Relaxed point defects in MgVO2 (P2/m)

Each is one defect in a periodic cell, named by the atoms that it adds and removes. Nearby atoms may have rearranged, and its site needn't be the most stable one. Unless it was free, the lattice is the bulk crystal's, which may come from another functional.

One Mg vacancy (Mg39O80V40, net moment 0.5 μB), relaxed in r2SCAN:
159
Lattice="0 -11.7956 0 -10.4027 5.8978 -0.0526 1.6725 14.7445 -12.4484" pbc="T T T"
V -6.201 7.506 -12.471
V -0.922 7.454 -12.46
Mg -3.534 8.844 -12.471
V -6.182 10.35 -12.485
Mg -3.521 11.795 -12.473
V -6.139 16.305 -12.485
O -2.677 4.388 -11.278
O -5.214 5.96 -11.252
O -2.685 7.329 -11.265
O -2.68 10.28 -11.259
O -5.215 11.844 -11.264
O -7.885 13.216 -11.297
O -2.661 13.241 -11.271
O -7.882 16.156 -11.29
O -0.086 3.035 -11.154
O -0.011 5.937 -11.218
O -7.809 7.222 -11.18
O -5.217 8.909 -11.242
O -0.012 8.906 -11.216
O -7.818 10.331 -11.199
O 0 11.875 -11.229
O -5.209 14.8 -11.246
V 0.88 1.58 -9.965
V -1.766 2.886 -9.969
V 0.869 4.446 -9.957
V -6.944 5.771 -9.994
V -1.762 5.811 -9.974
V -6.97 8.753 -10.017
V -1.756 8.759 -9.975
V -6.935 11.743 -9.978
V -1.735 11.721 -9.985
V -6.957 14.647 -9.997
V -4.364 4.495 -9.94
V -4.369 7.441 -9.943
V 0.847 7.438 -9.922
V -4.367 10.397 -9.943
V 0.851 10.394 -9.922
V -4.349 13.341 -9.943
O -0.876 1.45 -8.656
O -8.671 5.921 -8.676
O -6.086 7.321 -8.663
O -8.671 8.872 -8.678
O -3.477 8.877 -8.652
O -6.082 10.29 -8.658
O -8.68 11.811 -8.687
O -3.465 11.827 -8.654
O -8.676 14.768 -8.672
O -3.48 2.977 -8.641
O -6.076 4.362 -8.644
O -0.871 4.387 -8.648
O -3.476 5.926 -8.648
O -0.884 7.331 -8.643
O -0.884 10.285 -8.644
O -6.07 13.244 -8.644
Mg -0.016 -0.003 -7.453
Mg -2.613 1.473 -7.459
Mg -5.222 2.938 -7.457
Mg -7.82 4.418 -7.481
Mg -2.616 4.422 -7.459
Mg -5.226 5.885 -7.467
Mg -7.818 7.364 -7.491
Mg -2.618 7.371 -7.462
Mg -5.227 8.837 -7.475
Mg -7.816 10.318 -7.488
Mg -2.615 10.321 -7.462
Mg -5.219 11.789 -7.462
Mg -7.821 13.268 -7.479
Mg -0.017 2.939 -7.448
Mg -0.018 5.887 -7.45
Mg -0.021 8.839 -7.443
O -6.969 5.887 -6.257
O -4.368 7.371 -6.257
O -6.967 8.836 -6.264
O -9.565 10.317 -6.277
O -4.364 10.321 -6.252
O -6.968 11.787 -6.26
O 0.835 -1.476 -6.222
O -1.761 -0.008 -6.241
O -4.363 1.472 -6.244
O 0.836 1.473 -6.225
O -6.972 2.94 -6.249
O -1.761 2.94 -6.241
O -4.367 4.42 -6.248
O -1.761 5.885 -6.247
O 0.837 7.369 -6.225
O -1.764 8.836 -6.243
Mg -8.709 -0.009 -5.056
Mg -8.713 5.889 -5.054
Mg -8.711 8.835 -5.054
Mg -0.913 -4.43 -5.019
Mg -3.507 -2.96 -5.038
Mg -6.112 -1.476 -5.043
Mg -0.913 -1.481 -5.012
Mg -3.502 -0.01 -5.028
Mg -6.116 1.474 -5.034
Mg -0.912 1.471 -5.013
Mg -8.716 2.946 -5.044
Mg -3.51 2.941 -5.034
Mg -6.119 4.422 -5.036
Mg -0.91 4.42 -5.018
Mg -3.51 5.887 -5.042
Mg -6.114 7.371 -5.046
O -2.656 -4.484 -3.857
O -5.255 -2.92 -3.856
O -7.846 -1.516 -3.861
O -7.848 1.436 -3.854
O -2.66 4.397 -3.853
O -5.251 5.927 -3.858
O -7.859 7.338 -3.854
O -0.055 -5.875 -3.827
O -0.06 -2.925 -3.824
O -2.645 -1.525 -3.84
O -5.254 0.029 -3.849
O -0.059 0.025 -3.823
O -2.647 1.442 -3.842
O -5.266 2.979 -3.843
O -0.05 2.964 -3.814
O -7.856 4.4 -3.841
V -4.367 -4.35 -2.561
V -9.577 -1.409 -2.579
V -4.362 -1.406 -2.558
V -9.582 1.547 -2.578
V -4.363 1.549 -2.557
V -4.381 4.495 -2.556
V -1.774 -5.994 -2.503
V -1.788 -3.075 -2.508
V -6.968 -3.035 -2.528
V -6.975 -0.09 -2.526
V -1.76 -0.093 -2.484
V -6.997 2.874 -2.513
V -1.795 2.895 -2.521
V -9.612 4.529 -2.534
V -6.964 5.837 -2.531
V -9.6 7.394 -2.544
O -3.522 -5.841 -1.254
O -8.719 -2.91 -1.283
O -0.923 -1.625 -1.32
O -8.719 0.059 -1.284
O -3.514 0.061 -1.259
O -0.912 1.484 -1.301
O -8.732 3.029 -1.271
O -8.645 5.984 -1.346
O -0.845 -7.426 -1.204
O -6.054 -4.458 -1.222
O -0.849 -4.486 -1.21
O -3.517 -2.887 -1.249
O -6.045 -1.518 -1.236
O -6.05 1.433 -1.241
O -3.516 2.997 -1.236
O -6.07 4.395 -1.23
V -2.549 -10.293 -0.015
Mg 0 -8.962 0.001
Mg 0 -5.912 0
V -2.592 -4.337 -0.015
Mg -0.001 -2.858 0
V -7.808 -1.393 -0.041
V -2.53 -1.341 -0.029
Mg -5.197 -0.004 -0.029
Mg -5.21 2.948 -0.027
